Relaxed surfaces of InNi3N (Pm-3m)

Miller indices refer to the conventional cell with roughly a = 3.8 Å. A slab's termination, or an adsorbate's site, needn't be the most stable one. Unless it was free, the lattice is the bulk crystal's, which may come from another functional.

A (100) slab (2 In, 2 N and 6 Ni atoms), relaxed in RPBE with the first 5 atoms held:
10
Lattice="3.9116 0 0 0 3.9116 0 0 0 20.2074" pbc="T T F"
N 1.956 1.956 5.908
Ni 1.956 0 6.017
Ni 0 1.956 6.017
In 0 0 7.876
Ni 1.956 1.956 7.876
Ni 1.956 0 9.821
Ni 0 1.956 9.821
N 1.956 1.956 9.845
Ni 1.956 1.956 11.691
In 0 0 12.109

A (100) slab with O added as an adsorbate (4 In, 4 N, 12 Ni and 1 O atoms), relaxed in RPBE with the first 10 atoms held:
21
Lattice="3.9116 3.9116 0 -3.9116 3.9116 0 0 0 20.2074" pbc="T T F"
N -1.956 1.956 5.908
N 1.956 1.956 5.908
Ni 0 1.956 6.017
Ni -1.956 3.912 6.017
Ni 1.956 3.912 6.017
Ni 0 5.867 6.017
In 0 0 7.876
Ni -1.956 1.956 7.876
Ni 1.956 1.956 7.876
In 0 3.912 7.876
Ni -1.956 3.909 9.644
Ni 1.956 3.915 9.76
N 1.956 5.861 9.848
Ni 0.012 1.93 9.926
N 1.956 1.958 9.925
Ni -0.012 5.842 9.926
Ni -1.956 2.379 11.644
Ni -1.956 5.196 11.736
In 0.22 3.898 12.27
In 3.692 3.898 12.27
O 1.956 2.855 12.956

A (100) slab with O added as an adsorbate (4 In, 4 N, 12 Ni and 1 O atoms), relaxed in RPBE with the first 10 atoms held:
21
Lattice="3.9116 3.9116 0 -3.9116 3.9116 0 0 0 20.2074" pbc="T T F"
N -1.956 1.956 5.908
N 1.956 1.956 5.908
Ni 0 1.956 6.017
Ni -1.956 3.912 6.017
Ni 1.956 3.912 6.017
Ni 0 5.867 6.017
In 0 0 7.876
Ni -1.956 1.956 7.876
Ni 1.956 1.956 7.876
In 0 3.912 7.876
Ni 1.945 3.912 9.638
Ni -1.959 3.912 9.741
Ni -0.046 1.948 9.923
N 1.913 1.96 9.879
Ni -0.046 5.875 9.923
N 1.913 5.863 9.879
Ni 1.897 2.468 11.693
Ni 1.897 5.355 11.693
In -3.703 3.912 12.13
In -0.626 3.912 12.233
O 1.384 3.912 12.941

A (100) slab (4 In, 4 N and 12 Ni atoms), relaxed in RPBE with the first 10 atoms held:
20
Lattice="3.9116 3.9116 0 -3.9116 3.9116 0 0 0 20.2074" pbc="T T F"
N -1.956 1.956 5.908
N 1.956 1.956 5.908
Ni 0 1.956 6.017
Ni -1.956 3.912 6.017
Ni 1.956 3.912 6.017
Ni 0 5.867 6.017
In 0 0 7.876
Ni -1.956 1.956 7.876
Ni 1.956 1.956 7.876
In 0 3.912 7.876
Ni 0 1.954 9.82
Ni -1.956 3.908 9.808
Ni 1.956 3.908 9.829
N -1.956 5.864 9.842
Ni 0 5.865 9.82
N 1.956 5.864 9.842
Ni -1.956 1.973 11.689
Ni -1.956 5.838 11.689
In 0.014 3.907 12.099
In 3.897 3.907 12.099

A (100) slab with CO added as an adsorbate (1 C, 4 In, 4 N, 12 Ni and 1 O atoms), relaxed in RPBE with the first 10 atoms held:
22
Lattice="3.9116 3.9116 0 -3.9116 3.9116 0 0 0 20.2074" pbc="T T F"
N -1.956 1.956 5.908
N 1.956 1.956 5.908
Ni 0 1.956 6.017
Ni -1.956 3.912 6.017
Ni 1.956 3.912 6.017
Ni 0 5.867 6.017
In 0 0 7.876
Ni -1.956 1.956 7.876
Ni 1.956 1.956 7.876
In 0 3.912 7.876
Ni -0.006 1.956 9.833
N 1.956 1.956 9.804
Ni -1.956 3.905 9.834
Ni 1.956 3.918 9.834
Ni 0.007 5.867 9.834
N -1.955 1.956 9.87
Ni 1.956 1.956 11.652
Ni -1.956 1.956 11.805
In 0 0 11.997
In 0 3.911 11.997
C 1.954 5.867 13.583
O 1.954 5.867 14.745
